Relaxed structures: R-3m RbLaSe2(10-14) on Pm-3m BaSnO3(100)

2 cells of RbLaSe2(10-14) on 5 of BaSnO3(100), with [20-2-1] along [012]; the film is strained by +3.8% and −2.0% in the plane and −0.1% along its normal. The learned potential PET-MAD placed the film on the substrate, for up to three pairs of terminations. DFT then relaxed up to 6 Å on each side of the interface, with the rest of the substrate held and the rest of the film rigid, and the same atoms of each slab alone.

The interface (25 Ba, 12 La, 75 O, 12 Rb, 24 Se and 25 Sn atoms), relaxed in r2SCAN+rVV10:
173
Lattice="4.1233 8.2465 0 -8.2465 4.1233 0 0 0 51.2" pbc="T T F"
O -2.065 2.06 6.806
O -6.188 6.183 6.806
O -2.065 6.183 6.806
O 2.059 6.183 6.806
O -2.065 10.307 6.806
Ba -8.245 4.122 6.93
Ba -4.122 4.122 6.93
Ba 0.001 4.122 6.93
Ba -4.122 8.245 6.93
Ba 0.001 8.245 6.93
Sn -2.063 2.059 8.845
Sn -6.186 6.183 8.845
Sn -2.063 6.183 8.845
Sn 2.061 6.183 8.845
Sn -2.063 10.306 8.845
O 0 2.06 8.866
O -6.184 4.122 8.866
O -2.061 4.122 8.866
O -4.123 6.183 8.866
O 0 6.183 8.866
O -6.184 8.245 8.866
O -2.061 8.245 8.866
O 2.062 8.245 8.866
O -4.123 10.307 8.866
O 0 10.307 8.866
O -2.063 2.062 10.915
Ba -4.126 4.12 10.944
Ba -0.003 4.12 10.944
O -6.186 6.185 10.915
O -2.063 6.185 10.915
O 2.061 6.185 10.915
Ba -4.126 8.244 10.944
Ba -0.002 8.244 10.944
Ba 4.121 8.244 10.944
O -2.063 10.309 10.915
O -4.123 2.062 12.979
Sn -2.062 2.062 12.979
O 0 2.062 12.979
O -6.185 4.123 12.979
O -2.062 4.123 12.979
O 2.062 4.123 12.979
Sn -6.185 6.185 12.979
O -4.123 6.185 12.979
Sn -2.062 6.185 12.979
O 0 6.185 12.979
Sn 2.062 6.185 12.979
O -2.062 8.247 12.979
O 2.062 8.246 12.979
O -4.123 10.308 12.979
Sn -2.062 10.308 12.979
Ba 0 0 15.04
O -2.062 2.062 15.04
Ba -4.123 4.123 15.04
Ba 0 4.123 15.04
O -6.185 6.185 15.04
O -2.062 6.185 15.04
O 2.062 6.185 15.04
Ba -4.123 8.246 15.04
Ba 0 8.246 15.04
O -2.062 10.308 15.04
O -4.123 2.062 17.102
Sn -2.062 2.062 17.102
O 0 2.062 17.102
O -6.185 4.123 17.102
O -2.062 4.123 17.102
O 2.062 4.123 17.102
Sn -6.185 6.185 17.102
O -4.123 6.185 17.102
Sn -2.062 6.185 17.102
O 0 6.185 17.102
Sn 2.062 6.185 17.102
O -2.062 8.247 17.102
O 2.062 8.246 17.102
O -4.123 10.308 17.102
Sn -2.062 10.308 17.102
Ba 0 0 19.163
O -2.062 2.062 19.163
Ba -4.123 4.123 19.163
Ba 0 4.123 19.163
O -6.185 6.185 19.163
O -2.062 6.185 19.163
O 2.062 6.185 19.163
Ba -4.123 8.246 19.163
Ba 0 8.246 19.163
O -2.062 10.308 19.163
O -0.005 2.049 21.227
O -4.124 2.066 21.248
Sn -2.058 2.055 21.242
O -6.187 4.116 21.233
O -2.053 4.122 21.238
O 2.057 4.135 21.171
Sn -6.179 6.187 21.179
O -4.11 6.184 21.184
Sn -2.067 6.195 21.218
O -0.007 6.189 21.234
Sn 2.051 6.175 21.23
O 2.052 8.237 21.234
O -2.069 8.259 21.218
O -4.13 10.311 21.241
Sn -2.066 10.315 21.238
O -6.117 6.287 23.151
O -2.067 2.049 23.337
Ba -4.067 4.087 23.296
Ba -0.045 4.125 23.291
O 2.073 6.142 23.331
O -2.074 6.214 23.288
Ba 4.067 8.221 23.297
Ba -4.112 8.285 23.296
Ba 0.005 8.265 23.298
O -2.109 10.268 23.34
O -6.182 4.181 25.011
O 0.066 2.046 25.089
Sn -6.18 6.185 25.109
O 2.036 4.081 25.237
O -4.169 6.204 25.228
Sn -2.167 6.215 25.323
O -2.074 4.154 25.401
Sn 1.964 6.085 25.401
O 1.857 8.114 25.363
O -1.908 8.325 25.411
O 0.098 10.129 25.401
Sn -2 10.436 25.401
Sn -1.941 2.042 25.456
O -0.139 6.355 25.469
O -4.152 10.335 25.732
La -0.076 8.304 27.187
Se -5.496 2.861 27.947
Se -1.436 1.26 27.975
La -4.162 10.424 28.134
Se 1.226 5.65 28.17
Rb -2.337 4.322 28.311
Se -3.01 7.523 28.288
Rb -6.33 6.427 28.374
Se -0.013 8.425 31.065
Se -4.139 10.534 31.129
Rb -5.022 3.524 31.343
La 1.135 5.719 31.341
La -2.882 7.708 31.307
Rb -0.974 1.518 31.358
Se -5.93 6.971 31.548
Se -1.782 4.872 31.551
Se 1.146 5.629 34.339
Se -2.977 7.691 34.339
La -1.812 4.864 34.54
La -5.935 6.926 34.54
Rb 0.249 8.989 34.541
Rb -3.874 11.05 34.541
Se -0.646 2.039 34.743
Se -4.769 4.101 34.743
Se -1.835 4.821 37.562
Se -5.958 6.883 37.562
La -0.669 1.994 37.764
La -4.793 4.056 37.764
Rb 1.391 6.119 37.764
Rb -2.732 8.181 37.764
Se 0.496 9.478 37.967
Se -3.627 11.539 37.967
Se -0.679 1.988 40.787
Se -4.803 4.05 40.787
Rb -1.587 5.317 40.98
Rb -5.71 7.379 40.98
La 0.498 9.491 40.993
La -3.625 11.552 40.993
Se 1.647 6.63 41.094
Se -2.476 8.692 41.094
La 1.58 6.501 43.98
La -2.543 8.563 43.98
Se 0.439 9.379 43.965
Se -3.684 11.44 43.965
Rb -0.431 2.471 44.281
Rb -4.554 4.533 44.281
Se -1.299 5.891 44.359
Se -5.422 7.952 44.359

The strained slab of R-3m RbLaSe2(10-14) alone (12 La, 12 Rb and 24 Se atoms), relaxed in r2SCAN+rVV10:
48
Lattice="4.1233 8.2465 0 -8.2465 4.1233 0 0 0 30.24" pbc="T T F"
Se -1.224 1.041 6.923
Se -5.347 3.103 6.924
Rb -2.09 4.459 6.945
Rb -6.213 6.52 6.941
Se 1.157 5.801 7.276
Se -2.966 7.863 7.276
La 0.008 8.661 7.262
La -4.115 10.723 7.262
Se -0.06 8.518 10.158
Se -4.184 10.58 10.158
Rb -0.946 1.591 10.297
Rb -5.069 3.652 10.299
La 1.091 5.665 10.273
La -3.032 7.726 10.273
Se -1.854 4.929 10.469
Se -5.977 6.991 10.469
Se 1.098 5.673 13.303
Se -3.025 7.734 13.303
La -1.86 4.907 13.504
La -5.983 6.969 13.504
Rb 0.201 9.032 13.505
Rb -3.922 11.094 13.505
Se -0.694 2.083 13.707
Se -4.817 4.144 13.707
Se -1.883 4.865 16.526
Se -6.006 6.926 16.526
La -0.717 2.038 16.728
La -4.841 4.099 16.728
Rb 1.343 6.162 16.728
Rb -2.78 8.224 16.728
Se 0.448 9.521 16.931
Se -3.675 11.583 16.931
Se -0.727 2.032 19.751
Se -4.851 4.093 19.751
Rb -1.635 5.361 19.944
Rb -5.758 7.422 19.944
La 0.451 9.534 19.957
La -3.673 11.596 19.957
Se 1.599 6.674 20.058
Se -2.524 8.735 20.058
La 1.532 6.545 22.944
La -2.591 8.606 22.944
Se 0.391 9.422 22.929
Se -3.732 11.484 22.929
Rb -0.478 2.515 23.245
Rb -4.602 4.577 23.245
Se -1.347 5.934 23.323
Se -5.47 7.996 23.323

The interface (25 Ba, 12 La, 75 O, 12 Rb, 24 Se and 25 Sn atoms), relaxed in r2SCAN+rVV10:
173
Lattice="4.1233 8.2465 0 -8.2465 4.1233 0 0 0 51.2" pbc="T T F"
Sn -2.063 2.06 6.792
O -0.001 2.059 6.773
O -6.182 4.122 6.773
O -2.059 4.122 6.773
Sn -6.187 6.184 6.792
O -4.124 6.182 6.773
Sn -2.063 6.184 6.792
O -0.001 6.182 6.773
Sn 2.06 6.184 6.792
O -6.182 8.245 6.773
O -2.059 8.245 6.773
O 2.064 8.245 6.773
O -4.124 10.306 6.773
Sn -2.063 10.307 6.792
O -0.001 10.306 6.773
O -2.062 2.061 8.818
Ba -4.125 4.12 8.764
Ba -0.002 4.12 8.764
O -6.185 6.184 8.818
O -2.062 6.184 8.818
O 2.062 6.184 8.818
Ba -4.125 8.243 8.764
Ba -0.002 8.243 8.764
Ba 4.122 8.243 8.764
O -2.062 10.307 8.818
O -4.123 2.061 10.874
Sn -2.061 2.06 10.88
O 0.001 2.061 10.874
O -6.183 4.122 10.874
O -2.059 4.122 10.874
Sn -6.184 6.183 10.88
O -4.123 6.184 10.874
Sn -2.061 6.183 10.88
O 0.001 6.184 10.874
Sn 2.062 6.183 10.88
O -6.183 8.245 10.874
O -2.059 8.245 10.874
O 2.064 8.245 10.874
O -4.122 10.308 10.874
Sn -2.061 10.306 10.88
Ba 0 0 12.934
O -2.062 2.062 12.934
Ba -4.123 4.123 12.934
Ba 0 4.123 12.934
O -6.185 6.185 12.934
O -2.062 6.185 12.934
O 2.062 6.185 12.934
Ba -4.123 8.246 12.934
Ba 0 8.246 12.934
O -2.062 10.308 12.934
O -4.123 2.062 14.996
Sn -2.062 2.062 14.996
O 0 2.062 14.996
O -6.185 4.123 14.996
O -2.062 4.123 14.996
O 2.062 4.123 14.996
Sn -6.185 6.185 14.996
O -4.123 6.185 14.996
Sn -2.062 6.185 14.996
O 0 6.185 14.996
Sn 2.062 6.185 14.996
O -2.062 8.247 14.996
O 2.062 8.246 14.996
O -4.123 10.308 14.996
Sn -2.062 10.308 14.996
Ba 0 0 17.058
O -2.062 2.062 17.058
Ba -4.123 4.123 17.058
Ba 0 4.123 17.058
O -6.185 6.185 17.058
O -2.062 6.185 17.058
O 2.062 6.185 17.058
Ba -4.123 8.246 17.058
Ba 0 8.246 17.058
O -2.062 10.308 17.058
O -4.123 2.062 19.119
Sn -2.062 2.062 19.119
O 0 2.062 19.119
O -6.185 4.123 19.119
O -2.062 4.123 19.119
O 2.062 4.123 19.119
Sn -6.185 6.185 19.119
O -4.123 6.185 19.119
Sn -2.062 6.185 19.119
O 0 6.185 19.119
Sn 2.062 6.185 19.119
O -2.062 8.247 19.119
O 2.062 8.246 19.119
O -4.123 10.308 19.119
Sn -2.062 10.308 19.119
O -2.051 2.062 21.171
Ba -4.104 4.14 21.156
Ba -0.004 4.138 21.159
O -6.144 6.213 21.162
O -2.04 6.176 21.202
O 2.038 6.195 21.203
Ba -4.126 8.245 21.157
Ba 0.006 8.23 21.155
Ba 4.104 8.234 21.158
O -2.108 10.279 21.159
O -4.089 2.069 23.082
O -0.027 2.063 23.114
O -6.19 4.126 23.108
Sn -2.059 2.062 23.238
O 2.056 4.119 23.199
Sn -6.214 6.178 23.209
O -2.067 8.247 23.204
Sn -2.031 10.315 23.196
O -2.076 4.181 23.319
Sn 2.045 6.146 23.322
O -4.111 6.181 23.287
Sn -2.051 6.222 23.32
O 2.085 8.191 23.315
O -4.136 10.299 23.291
O -0.005 6.184 23.354
Ba -4.138 8.242 25.139
O -2.066 2.075 25.249
Ba -0.078 3.977 25.19
Ba -4.2 4.193 25.172
O -6.327 6.099 25.203
Ba 0.069 8.397 25.163
O -1.882 10.416 25.175
Ba -4.032 12.271 25.175
O 2.064 5.93 25.501
O -2.089 6.43 25.53
La 2.09 5.45 28.003
La -2.091 7.017 28.001
Se -3.289 10.017 28.029
Se -5.008 6.447 28.272
Se 0.795 8.033 28.264
Se -0.857 4.336 28.38
Rb -0.01 1.136 28.451
Rb -4.21 2.953 28.485
Se 2.065 5.168 31.127
Se -2.07 7.183 31.111
La -0.857 4.44 31.419
La -4.992 6.512 31.358
Rb -2.967 10.542 31.418
Rb 1.146 8.49 31.53
Se 0.291 1.592 31.646
Se -3.836 3.66 31.646
Se -0.879 4.415 34.428
Se -5.002 6.477 34.428
La 0.287 1.588 34.63
La -3.836 3.65 34.63
Rb 2.348 5.713 34.63
Rb -1.775 7.774 34.63
Se 1.453 9.072 34.833
Se -2.67 11.133 34.833
Se 0.264 1.545 37.652
Se -3.86 3.607 37.652
Rb -0.633 4.904 37.854
Rb -4.756 6.966 37.854
La 1.429 9.026 37.853
La -2.694 11.088 37.853
Se 2.595 6.202 38.057
Se -1.528 8.263 38.057
Se 1.419 9.02 40.877
Se -2.704 11.082 40.877
Rb 0.512 2.041 41.07
Rb -3.611 4.103 41.07
La 2.597 6.215 41.083
La -1.526 8.276 41.083
Se -0.377 5.416 41.183
Se -4.501 7.477 41.183
La -0.444 5.287 44.07
Se 2.538 6.102 44.055
La -4.567 7.348 44.07
Se -1.586 8.164 44.055
Rb -2.455 1.257 44.37
Se 0.8 2.615 44.449
Rb -6.578 3.319 44.37
Se -3.323 4.676 44.449
